Relaxed surfaces of Te6LaSb3 (R3m)

Miller indices refer to the conventional cell with roughly a = 4.3 Å, c = 61.6 Å. A slab's termination, or an adsorbate's site, needn't be the most stable one. Unless it was free, the lattice is the bulk crystal's, which may come from another functional.

A (0001) slab (1 La, 3 Sb and 6 Te atoms), relaxed in r2SCAN+rVV10 with the first 4 atoms held:
10
Lattice="4.3633 0 0 -2.1816 3.7787 0 0 0 33.5119" pbc="T T F"
Sb 0 0 13.399
Te 0 2.519 15.043
Te 2.182 1.26 18.073
La 0 0 19.869
Te 0 0 7.84
Sb 0 2.519 9.502
Te 2.182 1.26 11.445
Te 0 2.519 22.051
Sb 2.182 1.26 24.055
Te 0 0 25.679

A (11-20) slab (5 La, 15 Sb and 30 Te atoms), relaxed in r2SCAN+rVV10 with the first 10 atoms held:
50
Lattice="7.5574 0 0 2.5191 20.7291 0 0 0 24.3666" pbc="T T F"
Te 7.557 0.1 12.183
La 2.519 1.897 12.183
Te 5.038 4.043 12.183
Sb 7.557 6.091 12.183
Te 2.519 7.72 12.183
Te 5.038 10.577 12.183
Sb 7.557 12.259 12.183
Te 2.519 14.164 12.183
Sb 5.038 16.155 12.183
Te 7.557 17.799 12.183
Te 7.443 0.816 7.126
La 2.613 2.005 7.576
Te 4.941 4.115 7.849
Te 2.559 7.689 7.945
Te 4.996 10.678 7.874
Te 2.488 14.174 7.935
Te 7.652 17.738 7.94
Sb 7.835 6.128 8.115
Sb 7.388 12.213 8.052
Sb 5.304 16.285 8.052
Te 3.62 0.23 9.826
La 6.317 1.87 9.781
Te 1.302 4.011 9.843
Sb 3.866 5.993 9.913
Sb 3.679 12.301 9.859
Te 6.274 14.214 9.909
Sb 8.956 16.064 9.934
Te 8.732 10.62 10.029
Te 3.82 17.812 10.015
Te 6.317 7.678 10.071
Te 6.317 7.678 14.296
Te 8.732 10.62 14.337
Sb 8.956 16.064 14.432
Te 3.82 17.812 14.352
Te 3.62 0.23 14.54
Te 1.302 4.011 14.523
Sb 3.866 5.993 14.454
Sb 3.679 12.301 14.508
Te 6.274 14.214 14.458
La 6.317 1.87 14.586
Sb 7.835 6.128 16.252
Sb 7.388 12.213 16.315
Sb 5.304 16.285 16.314
Te 2.559 7.689 16.422
Te 2.488 14.174 16.431
Te 7.652 17.738 16.426
Te 4.941 4.115 16.517
Te 4.996 10.678 16.492
La 2.613 2.005 16.791
Te 7.443 0.816 17.24

A (0001) slab (1 La, 3 Sb and 6 Te atoms), relaxed in r2SCAN+rVV10 with the first 4 atoms held:
10
Lattice="4.3633 0 0 -2.1816 3.7787 0 0 0 33.3391" pbc="T T F"
Sb 0 0 13.811
Te 0 2.519 15.439
Te 2.182 1.26 18.297
Sb 0 0 19.979
Te 0 0 7.861
La 0 2.519 9.615
Te 2.182 1.26 11.817
Te 0 2.519 21.909
Sb 2.182 1.26 23.862
Te 0 0 25.511

A (1 0 -1 10) slab (4 La, 12 Sb and 24 Te atoms), relaxed in r2SCAN+rVV10 with the first 20 atoms held:
40
Lattice="4.3633 0 0 0 24.2559 0 0 0 25.8831" pbc="T T F"
Te 2.182 4.46 11.049
Te 0 16.493 11.107
Te 0 21.17 11.213
Sb 2.182 23.575 11.226
Sb 0 6.553 11.252
Te 2.182 8.835 11.339
La 2.182 18.682 11.251
Sb 0 11.19 11.382
Te 0 1.365 11.457
Te 2.182 13.249 11.604
Te 0 6.423 14.279
Te 2.182 18.455 14.337
Te 2.182 23.132 14.442
Sb 0 1.281 14.455
Sb 2.182 8.515 14.481
La 0 20.644 14.48
Te 0 10.797 14.568
Sb 2.182 13.152 14.611
Te 2.182 3.327 14.686
Te 0 15.211 14.834
Te 2.182 14.526 7.317
Te 0 2.526 7.842
La 0 16.485 7.956
Te 2.182 19.125 7.995
Sb 2.182 4.414 8.165
Te 0 6.927 8.171
Te 2.182 23.533 8.348
Sb 0 21.4 8.359
Sb 2.182 9.069 8.465
Te 0 11.283 8.573
Te 2.182 8.405 17.309
Sb 0 10.661 17.439
Te 0 0.934 17.619
Sb 2.182 3.553 17.599
Te 0 20.667 17.597
La 2.182 22.907 17.643
Te 2.182 12.72 17.722
Sb 0 15.274 17.726
Te 0 5.438 17.75
Te 2.182 17.121 18.02

A (10-17) slab (6 La, 18 Sb and 36 Te atoms), relaxed in r2SCAN+rVV10 with the first 22 atoms held:
60
Lattice="8.7266 0 0 -2.1816 22.5263 0 0 0 26.0717" pbc="T T F"
Sb 0 12.894 11.297
Sb 4.363 12.894 11.297
Te 2.182 14.9 11.813
Te 6.545 14.9 11.813
Te 0 18.181 11.786
Te 4.363 18.181 11.786
La 2.182 20.328 12.242
La 6.545 20.328 12.242
Te 2.182 0.269 12.561
Te 6.545 0.269 12.561
Sb 0 2.647 12.918
Sb 4.363 2.647 12.918
Te 2.182 4.639 13.44
Te 6.545 4.639 13.44
Te 0 7.761 13.481
Te 4.363 7.761 13.481
Sb 2.182 9.802 13.981
Sb 6.545 9.802 13.981
Te 0 12.048 14.395
Te 4.363 12.048 14.395
Sb 2.182 14.373 14.774
Sb 6.545 14.373 14.774
Te 2.188 17.091 7.316
Te 6.545 16.627 8.068
Sb 2.179 11.65 8.234
Te -0.018 13.372 8.542
Te 4.347 13.431 8.558
La -0.002 18.623 8.651
La 4.375 18.633 8.659
Te 2.179 21.236 9.135
Te 6.552 21.205 9.101
Sb 2.206 0.929 9.749
Sb 6.548 0.941 9.753
Te 0.004 3.016 10.013
Te 4.367 3.012 9.993
Te 2.183 6.225 10.068
Te 6.557 6.207 10.061
Sb -0.013 8.064 10.604
Sb 4.395 8.072 10.612
Te 2.201 10.58 10.863
Te 6.535 10.537 11.182
Te 4.381 16.192 15.3
Te -0.01 16.35 15.264
Te 2.195 19.85 15.411
Te 6.549 19.852 15.398
La 0.01 22.007 15.789
La 4.373 22.012 15.794
Te 4.37 1.755 15.946
Te 0.013 1.749 15.975
Sb 6.555 4.342 16.348
Sb 2.198 4.355 16.348
Te 2.193 9.183 16.78
Te 0.005 6.148 16.907
Te 4.387 6.151 16.899
Sb 4.358 11.119 17.138
Te 6.515 9.335 17.166
Sb -0.087 11.529 17.245
Te 6.605 13.544 17.927
Te 2.081 13.634 17.941
Sb -0.015 15.438 17.997
